Relaxed structures: Pmn21 Cu2MgSiS4(010) on Pbam PbZrO3(011)

2 cells of Cu2MgSiS4(010) on 1 of PbZrO3(011), with [001] along [100]; the film is strained by −4.3% and −4.4% in the plane and +4.7% along its normal. The learned potential PET-MAD placed the film on the substrate, for up to three pairs of terminations. DFT then relaxed up to 6 Å on each side of the interface, with the rest of the substrate held and the rest of the film rigid, and the same atoms of each slab alone.

The interface (24 Cu, 12 Mg, 72 O, 24 Pb, 48 S, 12 Si and 24 Zr atoms), relaxed in r2SCAN+rVV10:
216
Lattice="5.8805 0 0 0 14.369 0 0 0 53.76" pbc="T T F"
O 1.962 10.779 6.711
O 0.887 3.33 7.022
Pb 1.995 8.685 7.449
Pb 0.787 1.227 7.454
O 4.571 1.221 8.127
Zr 1.446 4.715 8.274
O 3.116 5.752 8.326
Zr 1.52 11.809 8.275
O 4.006 8.548 8.362
O 5.697 12.729 8.704
O 0.09 5.978 8.86
O 2.853 13.033 9.023
O 1.382 10.15 9.408
Pb 4.3 3.116 9.636
Zr 4.314 6.905 9.551
Zr 4.43 14.151 9.571
O 1.877 3.508 9.816
Pb 4.558 10.308 9.821
O 0.413 0.813 10.218
O 3.366 1.279 10.656
O 2.672 7.774 10.756
O 5.533 8.262 10.776
O 4.085 5.456 11.176
Zr 1.476 2.117 11.336
Zr 1.469 9.303 11.371
Pb 1.137 13.052 11.438
Pb 1.73 5.789 11.484
O 4.64 13.194 11.53
O 3.015 10.55 11.991
O 0.057 10.751 11.969
O 5.811 3.183 12.209
O 2.872 3.146 12.612
O 1.622 0.632 12.815
Pb 4.129 0.967 13.047
Zr 4.46 4.531 13.031
Pb 4.649 8.094 13.007
Zr 4.36 11.719 13.026
O 1.176 8.431 13.241
O 2.759 5.789 13.581
O 5.699 6.011 13.736
O 0.182 12.675 14.012
O 3.122 12.897 14.166
O 4.705 10.255 14.507
Pb 1.752 3.35 14.701
Zr 1.52 6.967 14.721
Pb 1.231 10.592 14.741
Zr 1.42 14.155 14.717
O 4.259 3.685 14.933
O 2.94 1.213 15.236
O 0 1.095 15.406
O 2.94 8.07 15.707
O 0 7.952 15.877
O 1.319 5.481 16.18
Zr 4.46 2.199 16.392
Pb 4.692 5.816 16.412
Zr 4.36 9.38 16.396
Pb 4.172 12.943 16.372
O 1.764 13.28 16.606
O 0.182 10.638 16.947
O 3.122 10.86 17.101
O 2.759 3.154 17.377
O 5.699 3.377 17.532
O 4.116 0.735 17.872
Pb 1.709 1.071 18.106
Zr 1.52 4.634 18.082
Pb 1.189 8.198 18.066
Zr 1.42 11.816 18.087
O 4.562 8.533 18.298
O 0 6.062 18.601
O 2.94 5.944 18.771
O 0 12.919 19.073
O 2.94 12.801 19.243
O 1.622 10.33 19.545
Pb 4.649 3.423 19.738
Zr 4.36 7.048 19.757
Pb 4.129 10.665 19.778
Zr 4.46 14.229 19.762
O 1.176 3.759 19.971
O 2.759 1.118 20.312
O 5.699 1.34 20.466
O 0.182 8.003 20.743
O 3.122 8.225 20.897
O 4.705 5.584 21.238
Zr 1.42 9.483 21.447
Pb 1.752 13.047 21.431
Zr 1.52 2.295 21.452
Pb 1.231 5.92 21.471
O 4.328 13.375 21.656
O 3.036 10.837 21.913
O 0.102 10.822 22.312
O 2.93 3.409 22.462
O 5.848 3.281 22.581
O 1.276 0.809 22.899
Pb 4.702 1.115 23.013
Zr 4.37 4.745 23.118
Pb 4.113 8.232 23.079
Zr 4.415 11.909 23.128
O 1.787 8.632 23.333
O 0.205 5.924 23.622
O 3.122 6.204 23.805
O 2.577 12.794 23.771
O 5.658 13.072 24.261
Pb 1.526 10.962 24.747
Pb 1.221 3.67 24.764
O 3.997 10.62 24.823
Zr 1.423 14.307 24.828
Zr 1.34 7.184 24.875
O 4.59 3.847 25.123
O 3.069 1.112 25.307
O 0.115 1.359 25.545
O 5.687 8.287 25.54
O 1.489 5.587 26.095
O 2.718 8.227 26.103
Zr 4.285 2.235 26.312
Zr 4.258 9.346 26.397
O 1.851 12.987 26.363
Pb 4.24 12.874 26.612
Pb 3.591 5.548 26.796
O 3.102 3.361 27.455
O 4.079 10.896 27.684
Cu 1.998 13.683 28.114
S 5.751 1.985 28.736
Cu 2.117 2.23 28.71
S 0.021 8.873 28.782
S 5.779 5.57 29.048
S 0.024 13.021 29.036
Cu 2.011 9.432 29.582
Mg 4.816 10.919 29.589
Cu 1.984 5.576 29.723
S 2.93 0.359 29.763
S 3.028 7.474 29.801
Si 5.056 0.317 29.922
Si 5.158 7.329 30.023
Mg 5.091 3.692 30.349
S 2.62 11.326 30.466
S 2.688 3.684 30.575
S 5.542 0.347 31.994
Mg 2.096 0.223 32.103
S 5.658 7.529 32.075
Mg 2.223 7.47 32.188
S 5.71 11.074 32.225
Si 1.933 11.088 32.447
Si 2.028 3.827 32.589
S 5.8 3.896 32.616
Cu 4.894 12.861 33.35
Cu 4.884 1.992 33.41
Cu 4.93 5.835 33.377
Cu 4.89 9.322 33.382
S 2.661 2.091 33.598
S 2.718 5.556 33.598
S 2.653 9.403 33.552
S 2.645 12.759 33.571
S 5.604 1.97 35.569
S 5.607 5.802 35.568
S 5.604 9.154 35.569
S 5.607 12.987 35.568
Cu 1.944 2.193 35.742
Cu 1.949 5.575 35.744
Cu 1.944 9.377 35.742
Cu 1.949 12.76 35.744
S 2.821 0.293 36.627
S 2.821 7.477 36.627
Si 4.93 0.293 36.675
Si 4.93 7.478 36.675
Mg 5.028 3.886 36.902
Mg 5.028 11.071 36.902
S 2.625 3.884 37.101
S 2.625 11.069 37.101
S 5.563 0.292 38.716
S 5.563 7.477 38.716
Mg 2.086 0.292 38.914
Mg 2.086 7.476 38.914
Si 1.987 3.885 39.141
Si 1.987 11.069 39.141
S 5.759 3.885 39.19
S 5.759 11.069 39.19
Cu 4.887 1.984 40.076
Cu 4.884 5.785 40.075
Cu 4.887 9.169 40.076
Cu 4.884 12.969 40.075
S 2.663 2.21 40.247
S 2.663 5.559 40.249
S 2.663 9.395 40.247
S 2.663 12.743 40.249
S 5.631 2.008 42.221
S 5.631 5.769 42.219
S 5.631 9.192 42.221
S 5.631 12.953 42.219
Cu 1.977 2.248 42.462
Cu 1.976 5.524 42.461
Cu 1.977 9.432 42.462
Cu 1.976 12.709 42.461
S 2.836 0.293 43.257
Si 4.945 0.295 43.253
S 2.836 7.478 43.257
Si 4.945 7.48 43.253
Mg 5.086 3.888 43.66
Mg 5.086 11.073 43.66
S 2.655 3.888 43.873
S 2.655 11.073 43.873
S 5.659 0.291 45.266
S 5.659 7.476 45.266
Mg 2.222 0.29 45.607
Mg 2.222 7.475 45.607
Si 2.028 3.883 45.958
S 5.777 3.884 46.006
Si 2.028 11.068 45.958
S 5.777 11.069 46.006
Cu 4.616 1.99 46.18
Cu 4.619 5.776 46.186
Cu 4.616 9.175 46.18
Cu 4.619 12.961 46.186
S 2.628 2.184 47.062
S 2.63 5.581 47.063
S 2.628 9.369 47.062
S 2.63 12.766 47.063

The strained slab of Pmn21 Cu2MgSiS4(010) alone (24 Cu, 12 Mg, 48 S and 12 Si atoms), relaxed in r2SCAN+rVV10:
96
Lattice="5.8805 0 0 0 14.369 0 0 0 32" pbc="T T F"
S 5.527 1.994 6.842
S 5.527 5.759 6.844
S 5.527 9.178 6.843
S 5.527 12.944 6.844
Cu 1.657 2.166 7.689
Cu 1.657 5.587 7.691
Cu 1.656 9.35 7.689
Cu 1.657 12.771 7.69
S 2.796 0.284 7.897
Si 4.933 0.285 7.941
S 2.795 7.468 7.899
Si 4.933 7.469 7.941
Mg 5.11 3.876 8.293
Mg 5.109 11.061 8.294
S 2.672 3.876 8.629
S 2.671 11.061 8.629
S 5.544 0.286 10.024
S 5.544 7.47 10.025
Mg 2.093 0.285 10.244
Mg 2.092 7.47 10.245
S 5.739 3.877 10.632
S 5.739 11.062 10.633
Si 1.967 3.877 10.652
Si 1.967 11.062 10.652
Cu 4.879 1.937 11.454
Cu 4.88 5.817 11.454
Cu 4.879 9.123 11.454
Cu 4.88 13.003 11.454
S 2.653 2.163 11.681
S 2.654 5.591 11.681
S 2.653 9.348 11.681
S 2.654 12.776 11.681
S 5.568 1.961 13.66
S 5.57 5.794 13.66
S 5.568 9.146 13.66
S 5.57 12.978 13.66
Cu 1.908 2.184 13.834
Cu 1.912 5.567 13.836
Cu 1.908 9.369 13.834
Cu 1.912 12.751 13.836
S 2.784 0.284 14.719
S 2.784 7.469 14.719
Si 4.894 0.285 14.767
Si 4.894 7.469 14.767
Mg 4.992 3.878 14.994
Mg 4.992 11.062 14.994
S 2.589 3.876 15.193
S 2.589 11.06 15.193
S 5.526 0.284 16.808
S 5.526 7.468 16.808
Mg 2.05 0.283 17.006
Mg 2.05 7.468 17.006
Si 1.951 3.876 17.233
Si 1.951 11.061 17.233
S 5.722 3.876 17.282
S 5.722 11.061 17.282
Cu 4.85 1.976 18.168
Cu 4.848 5.776 18.167
Cu 4.85 9.161 18.168
Cu 4.848 12.961 18.167
S 2.627 2.202 18.339
S 2.627 5.55 18.341
S 2.627 9.386 18.339
S 2.627 12.735 18.341
S 5.594 1.999 20.313
S 5.594 5.76 20.31
S 5.594 9.184 20.313
S 5.594 12.945 20.31
Cu 1.94 2.239 20.554
Cu 1.94 5.516 20.553
Cu 1.94 9.424 20.554
Cu 1.94 12.7 20.553
S 2.8 0.285 21.349
Si 4.909 0.287 21.344
S 2.8 7.47 21.349
Si 4.909 7.471 21.344
Mg 5.049 3.88 21.752
Mg 5.049 11.064 21.752
S 2.619 3.88 21.965
S 2.619 11.064 21.965
S 5.622 0.283 23.357
S 5.622 7.468 23.357
Mg 2.186 0.282 23.699
Mg 2.186 7.466 23.699
Si 1.991 3.875 24.049
Si 1.991 11.059 24.049
S 5.741 3.876 24.098
S 5.741 11.06 24.098
Cu 4.579 1.982 24.272
Cu 4.582 5.768 24.277
Cu 4.579 9.167 24.272
Cu 4.582 12.952 24.277
S 2.592 2.176 25.154
S 2.594 5.573 25.155
S 2.592 9.36 25.154
S 2.594 12.757 25.155
